Relaxed structures from a DFT study of SiMe2(NMe2)2 adsorbed on bare rutile SnO2(110)

They can include metastable forms and reference structures, such as a clean host or a free molecule. Learned potentials proposed many of the starting structures, and made any amorphous part.

A slab (C6H18N2O96SiSn48), relaxed in r2SCAN+rVV10 with the first 72 atoms held:
171
Lattice="11.7086 0 0 4.0184 10.9974 0 0 0 34" pbc="T T F"
O 7.163 0.916 5
O 9.784 2.749 5
O 12.405 4.582 5
O 3.318 6.415 5
O 5.939 8.248 5
O 8.56 10.081 5
Sn 5.852 0 6.164
Sn 8.473 1.833 6.164
Sn 11.095 3.666 6.164
Sn 13.716 5.498 6.164
Sn 4.628 7.331 6.164
Sn 7.25 9.164 6.164
O 9.682 0.104 6.285
O 4.644 1.728 6.286
O 12.303 1.937 6.285
O 7.265 3.561 6.286
O 3.216 3.77 6.285
O 9.886 5.394 6.286
O 5.837 5.603 6.285
O 12.507 7.226 6.286
O 8.458 7.436 6.285
O 3.42 9.059 6.286
O 11.079 9.269 6.285
O 6.041 10.892 6.286
Sn 11.706 0 6.57
Sn 2.619 1.833 6.57
Sn 5.24 3.666 6.57
Sn 7.861 5.498 6.57
Sn 10.482 7.331 6.57
Sn 13.104 9.164 6.57
O 7.163 0.916 7.616
O 9.784 2.749 7.616
O 12.405 4.582 7.616
O 3.318 6.415 7.616
O 5.939 8.248 7.616
O 8.56 10.08 7.616
O 11.706 0 8.556
O 2.619 1.833 8.556
O 5.24 3.666 8.556
O 7.861 5.499 8.556
O 10.482 7.332 8.556
O 13.103 9.165 8.556
Sn 7.163 0.916 9.634
Sn 9.784 2.749 9.634
Sn 12.405 4.582 9.634
Sn 3.317 6.415 9.634
Sn 5.939 8.248 9.634
Sn 8.56 10.081 9.634
O 9.226 0.756 9.745
O 5.099 1.077 9.744
O 11.848 2.589 9.745
O 7.72 2.91 9.744
O 2.76 4.421 9.745
O 10.341 4.743 9.744
O 5.381 6.254 9.745
O 12.962 6.576 9.744
O 8.002 8.087 9.745
O 3.875 8.409 9.744
O 10.623 9.92 9.745
O 6.496 10.242 9.744
Sn 1.308 0.916 9.898
Sn 3.929 2.749 9.898
Sn 6.551 4.582 9.898
Sn 9.172 6.415 9.898
Sn 11.793 8.248 9.898
Sn 14.414 10.081 9.898
O 11.706 0 11.166
O 2.619 1.833 11.166
O 5.24 3.666 11.166
O 7.861 5.498 11.166
O 10.482 7.331 11.166
O 13.104 9.164 11.166
O 7.192 0.936 11.74
O 12.375 4.56 11.726
O 3.317 6.414 11.708
O 5.937 8.248 11.712
O 8.569 10.087 11.71
O 9.779 2.746 11.757
Sn 5.869 0.013 12.976
Sn 13.703 5.492 12.951
Sn 4.625 7.329 12.978
Sn 7.254 9.166 12.968
O 4.685 1.675 13.135
Sn 8.496 1.848 13.079
Sn 11.066 3.644 13.064
O 3.176 3.827 13.133
O 5.794 5.661 13.135
O 12.544 7.173 13.133
O 8.418 7.493 13.132
O 3.457 8.997 13.133
O 11.042 9.326 13.14
O 6.084 10.835 13.132
O 9.648 0.153 13.161
Sn 2.621 1.833 13.232
O 12.266 1.985 13.155
O 7.299 3.511 13.162
Sn 5.239 3.666 13.24
O 9.921 5.342 13.159
Sn 7.861 5.498 13.242
Sn 10.482 7.333 13.241
Sn 13.102 9.164 13.244
Sn 4.017 10.993 13.238
O 12.418 4.604 14.312
O 3.306 6.413 14.311
O 5.938 8.248 14.315
O 8.565 10.075 14.301
O 7.157 0.908 14.361
O 9.781 2.746 14.472
O 2.634 1.829 15.245
O 4.035 10.953 15.25
O 5.229 3.675 15.26
O 7.843 5.524 15.257
O 10.479 7.349 15.261
O 13.102 9.151 15.267
Sn 7.157 0.931 16.35
Sn 12.409 4.591 16.279
Sn 3.309 6.421 16.289
Sn 5.939 8.238 16.293
Sn 8.556 10.081 16.275
O 5.104 1.022 16.525
O 11.865 2.646 16.487
O 9.172 0.784 16.65
Sn 1.323 0.912 16.647
Sn 9.817 2.739 16.614
O 7.755 2.867 16.648
O 2.723 4.483 16.604
O 10.403 4.72 16.579
O 5.327 6.306 16.583
O 13 6.529 16.603
O 7.963 8.148 16.582
O 3.914 8.353 16.608
O 10.568 9.974 16.617
O 6.532 10.177 16.585
Sn 3.921 2.748 16.694
Sn 6.543 4.58 16.675
Sn 9.166 6.424 16.677
Sn 11.78 8.251 16.711
Sn 14.412 10.079 16.677
O 11.709 0.024 17.842
O 2.62 1.812 17.866
O 5.239 3.657 17.872
O 7.805 5.562 17.85
O 10.47 7.325 17.884
O 13.107 9.162 17.881
H 6.465 1.285 18.474
H 12.218 3.535 18.84
H 10.373 5.022 18.919
H 7.693 0.019 18.971
H 12.014 1.793 19.103
N 10.199 2.909 19.135
C 7.006 0.793 19.32
C 11.657 2.775 19.39
H 8.773 4.48 19.406
C 9.836 4.301 19.534
H 13.7 10.452 19.506
H 6.22 3.309 19.785
H 6.192 0.293 19.864
N 7.658 1.791 20.104
C 10.017 0.081 20.332
H 11.107 0.062 20.331
Si 9.353 1.801 20.354
H 11.869 2.95 20.45
C 6.743 2.808 20.608
H 10.136 4.479 20.569
H 7.282 3.553 21.189
H 5.987 2.348 21.257
H 13.684 10.609 21.257
C 9.662 2.497 22.064
H 10.724 2.539 22.31
H 9.233 3.477 22.264
H 9.201 1.79 22.76

A slab (C6H18N2O96SiSn48), relaxed in r2SCAN+rVV10 with the first 72 atoms held:
171
Lattice="11.7086 0 0 4.0184 10.9974 0 0 0 34" pbc="T T F"
O 7.163 0.916 5
O 9.784 2.749 5
O 12.405 4.582 5
O 3.318 6.415 5
O 5.939 8.248 5
O 8.56 10.081 5
Sn 5.852 0 6.164
Sn 8.473 1.833 6.164
Sn 11.095 3.666 6.164
Sn 13.716 5.498 6.164
Sn 4.628 7.331 6.164
Sn 7.25 9.164 6.164
O 9.682 0.104 6.285
O 4.644 1.728 6.286
O 12.303 1.937 6.285
O 7.265 3.561 6.286
O 3.216 3.77 6.285
O 9.886 5.394 6.286
O 5.837 5.603 6.285
O 12.507 7.226 6.286
O 8.458 7.436 6.285
O 3.42 9.059 6.286
O 11.079 9.269 6.285
O 6.041 10.892 6.286
Sn 11.706 0 6.57
Sn 2.619 1.833 6.57
Sn 5.24 3.666 6.57
Sn 7.861 5.498 6.57
Sn 10.482 7.331 6.57
Sn 13.104 9.164 6.57
O 7.163 0.916 7.616
O 9.784 2.749 7.616
O 12.405 4.582 7.616
O 3.318 6.415 7.616
O 5.939 8.248 7.616
O 8.56 10.08 7.616
O 11.706 0 8.556
O 2.619 1.833 8.556
O 5.24 3.666 8.556
O 7.861 5.499 8.556
O 10.482 7.332 8.556
O 13.103 9.165 8.556
Sn 7.163 0.916 9.634
Sn 9.784 2.749 9.634
Sn 12.405 4.582 9.634
Sn 3.317 6.415 9.634
Sn 5.939 8.248 9.634
Sn 8.56 10.081 9.634
O 9.226 0.756 9.745
O 5.099 1.077 9.744
O 11.848 2.589 9.745
O 7.72 2.91 9.744
O 2.76 4.421 9.745
O 10.341 4.743 9.744
O 5.381 6.254 9.745
O 12.962 6.576 9.744
O 8.002 8.087 9.745
O 3.875 8.409 9.744
O 10.623 9.92 9.745
O 6.496 10.242 9.744
Sn 1.308 0.916 9.898
Sn 3.929 2.749 9.898
Sn 6.551 4.582 9.898
Sn 9.172 6.415 9.898
Sn 11.793 8.248 9.898
Sn 14.414 10.081 9.898
O 11.706 0 11.166
O 2.619 1.833 11.166
O 5.24 3.666 11.166
O 7.861 5.498 11.166
O 10.482 7.331 11.166
O 13.104 9.164 11.166
O 7.151 0.931 11.715
O 9.814 2.768 11.729
O 3.286 6.393 11.727
O 5.93 8.265 11.71
O 8.551 10.097 11.718
O 12.405 4.579 11.757
Sn 5.855 0.005 12.984
Sn 8.48 1.842 12.962
Sn 4.616 7.325 12.953
Sn 7.245 9.168 12.979
O 9.636 0.16 13.112
O 7.307 3.511 13.136
Sn 11.112 3.686 13.068
Sn 13.689 5.487 13.066
O 5.798 5.662 13.111
O 8.413 7.5 13.121
O 3.453 9.003 13.136
O 11.038 9.333 13.124
O 4.675 1.673 13.172
Sn 2.615 1.84 13.249
O 12.273 1.987 13.181
Sn 5.246 3.674 13.225
O 3.179 3.816 13.175
O 9.918 5.35 13.169
Sn 7.857 5.507 13.241
O 12.538 7.181 13.171
Sn 10.477 7.34 13.248
Sn 13.099 9.17 13.248
O 6.079 10.846 13.176
Sn 15.712 10.995 13.226
O 7.168 0.916 14.328
O 9.767 2.714 14.318
O 3.354 6.419 14.315
O 5.937 8.236 14.307
O 8.57 10.072 14.318
O 12.409 4.578 14.451
O 5.284 3.68 15.238
O 15.676 10.968 15.242
O 2.623 1.841 15.32
O 7.816 5.553 15.259
O 10.434 7.406 15.264
O 13.077 9.228 15.27
Sn 7.157 0.918 16.314
Sn 9.774 2.74 16.295
Sn 3.332 6.416 16.291
Sn 5.936 8.256 16.285
Sn 8.558 10.078 16.292
O 11.789 2.588 16.531
O 2.776 4.472 16.54
O 10.296 4.669 16.452
O 13.053 6.592 16.471
O 6.519 10.22 16.483
O 9.179 0.812 16.646
Sn 1.244 0.898 16.59
O 5.108 1.037 16.575
Sn 3.972 2.802 16.614
O 7.739 2.853 16.593
Sn 12.383 4.611 16.578
O 5.351 6.323 16.613
O 7.948 8.162 16.646
O 3.923 8.368 16.598
Sn 6.572 4.606 16.703
Sn 9.175 6.41 16.69
Sn 11.805 8.246 16.693
O 10.569 9.991 16.65
Sn 14.397 10.073 16.733
O 2.685 1.725 17.918
O 5.239 3.676 17.853
O 7.869 5.511 17.891
O 10.519 7.285 17.864
O 13.089 9.167 17.904
O 4.063 10.977 17.874
N 12.391 4.558 18.655
H 10.68 3.368 18.936
H 2.495 5.57 18.963
H 7.922 9.857 18.958
H 6.156 9.919 19.15
H 6.376 1.823 19.172
C 11.136 4.288 19.328
H 10.403 5.099 19.257
H 12.766 6.56 19.336
H 5.674 0.199 19.428
C 13.182 5.544 19.361
Si 3.006 1.197 19.511
C 7.102 10.327 19.514
C 5.775 1.198 19.855
H 0.656 1.32 20.122
N 4.483 1.803 20.103
H 5.203 3.782 20.205
H 11.331 4.109 20.392
H 13.262 5.25 20.416
C 1.571 1.763 20.526
H 1.459 2.845 20.483
H 7.233 10 20.55
H 6.34 1.097 20.789
C 4.598 3.082 20.788
H 3.614 3.526 20.936
H 1.675 1.458 21.57
H 5.059 2.944 21.773

A slab (C6H18N2O96SiSn48), relaxed in r2SCAN+rVV10 with the first 72 atoms held:
171
Lattice="11.7086 0 0 4.0184 10.9974 0 0 0 34" pbc="T T F"
O 7.163 0.916 5
O 9.784 2.749 5
O 12.405 4.582 5
O 3.318 6.415 5
O 5.939 8.248 5
O 8.56 10.081 5
Sn 5.852 0 6.164
Sn 8.473 1.833 6.164
Sn 11.095 3.666 6.164
Sn 13.716 5.498 6.164
Sn 4.628 7.331 6.164
Sn 7.25 9.164 6.164
O 9.682 0.104 6.285
O 4.644 1.728 6.286
O 12.303 1.937 6.285
O 7.265 3.561 6.286
O 3.216 3.77 6.285
O 9.886 5.394 6.286
O 5.837 5.603 6.285
O 12.507 7.226 6.286
O 8.458 7.436 6.285
O 3.42 9.059 6.286
O 11.079 9.269 6.285
O 6.041 10.892 6.286
Sn 11.706 0 6.57
Sn 2.619 1.833 6.57
Sn 5.24 3.666 6.57
Sn 7.861 5.498 6.57
Sn 10.482 7.331 6.57
Sn 13.104 9.164 6.57
O 7.163 0.916 7.616
O 9.784 2.749 7.616
O 12.405 4.582 7.616
O 3.318 6.415 7.616
O 5.939 8.248 7.616
O 8.56 10.08 7.616
O 11.706 0 8.556
O 2.619 1.833 8.556
O 5.24 3.666 8.556
O 7.861 5.499 8.556
O 10.482 7.332 8.556
O 13.103 9.165 8.556
Sn 7.163 0.916 9.634
Sn 9.784 2.749 9.634
Sn 12.405 4.582 9.634
Sn 3.317 6.415 9.634
Sn 5.939 8.248 9.634
Sn 8.56 10.081 9.634
O 9.226 0.756 9.745
O 5.099 1.077 9.744
O 11.848 2.589 9.745
O 7.72 2.91 9.744
O 2.76 4.421 9.745
O 10.341 4.743 9.744
O 5.381 6.254 9.745
O 12.962 6.576 9.744
O 8.002 8.087 9.745
O 3.875 8.409 9.744
O 10.623 9.92 9.745
O 6.496 10.242 9.744
Sn 1.308 0.916 9.898
Sn 3.929 2.749 9.898
Sn 6.551 4.582 9.898
Sn 9.172 6.415 9.898
Sn 11.793 8.248 9.898
Sn 14.414 10.081 9.898
O 11.706 0 11.166
O 2.619 1.833 11.166
O 5.24 3.666 11.166
O 7.861 5.498 11.166
O 10.482 7.331 11.166
O 13.104 9.164 11.166
O 7.174 0.901 11.715
O 9.793 2.733 11.718
O 12.414 4.565 11.71
O 3.348 6.438 11.727
O 8.53 10.062 11.73
O 5.938 8.251 11.757
Sn 8.47 1.828 12.984
Sn 11.098 3.663 12.979
Sn 2.019 5.505 12.953
Sn 9.863 10.988 12.962
O 4.689 1.673 13.112
O 7.305 3.497 13.124
O 3.182 3.827 13.136
O 9.93 5.331 13.121
O 12.545 7.168 13.111
Sn 4.654 7.343 13.066
Sn 7.231 9.144 13.068
O 11.036 9.319 13.136
O 9.651 0.16 13.172
Sn 2.632 1.835 13.226
O 12.264 1.984 13.176
Sn 5.245 3.661 13.248
Sn 7.866 5.49 13.248
O 5.805 5.649 13.171
Sn 10.486 7.323 13.241
O 8.425 7.48 13.169
O 3.456 9.014 13.175
Sn 13.097 9.156 13.225
O 6.071 10.843 13.181
Sn 4.02 10.99 13.249
O 7.157 0.917 14.329
O 9.773 2.759 14.318
O 12.406 4.594 14.308
O 3.281 6.412 14.315
O 8.576 10.116 14.318
O 5.934 8.252 14.451
O 2.668 1.862 15.242
O 13.06 9.15 15.238
O 5.266 3.602 15.27
O 7.91 5.424 15.264
O 10.528 7.277 15.259
O 15.721 10.989 15.319
Sn 7.169 0.914 16.314
Sn 9.785 2.752 16.292
Sn 12.408 4.574 16.286
Sn 3.303 6.414 16.291
Sn 8.57 10.09 16.295
O 11.825 2.61 16.483
O 5.29 6.238 16.471
O 8.048 8.161 16.452
O 3.859 8.358 16.54
O 6.555 10.242 16.532
O 9.218 0.796 16.572
Sn 1.373 0.935 16.59
O 5.146 1.021 16.647
O 2.712 4.462 16.598
O 10.396 4.668 16.647
O 12.993 6.508 16.614
Sn 5.961 8.219 16.579
O 10.604 9.976 16.592
Sn 14.371 10.028 16.613
Sn 3.947 2.757 16.733
O 7.774 2.839 16.651
Sn 6.539 4.584 16.693
Sn 9.168 6.42 16.69
Sn 11.772 8.224 16.704
O 11.64 0.108 17.918
O 2.572 1.853 17.874
O 5.255 3.663 17.904
O 7.824 5.545 17.864
O 10.475 7.32 17.891
O 13.104 9.156 17.853
N 5.954 8.27 18.656
H 7.666 9.458 18.937
H 10.439 2.98 18.963
H 4.14 7.258 18.963
H 7.949 0.032 19.158
H 12.205 2.904 19.151
H 5.578 6.268 19.335
H 7.941 7.727 19.259
C 7.209 8.539 19.329
H 8.659 1.651 19.423
C 5.162 7.283 19.361
Si 11.321 0.636 19.51
C 11.256 2.503 19.517
C 8.551 0.651 19.846
N 9.838 0.039 20.099
H 1.958 0.5 20.13
H 13.127 9.06 20.201
H 5.083 7.577 20.416
H 7.014 8.719 20.393
C 1.041 0.056 20.527
H 5.167 9.971 20.473
H 11.13 2.83 20.554
H 7.98 0.751 20.777
C 13.732 9.758 20.785
H 14.714 9.31 20.938
H 0.934 0.352 21.573
H 13.268 9.9 21.769
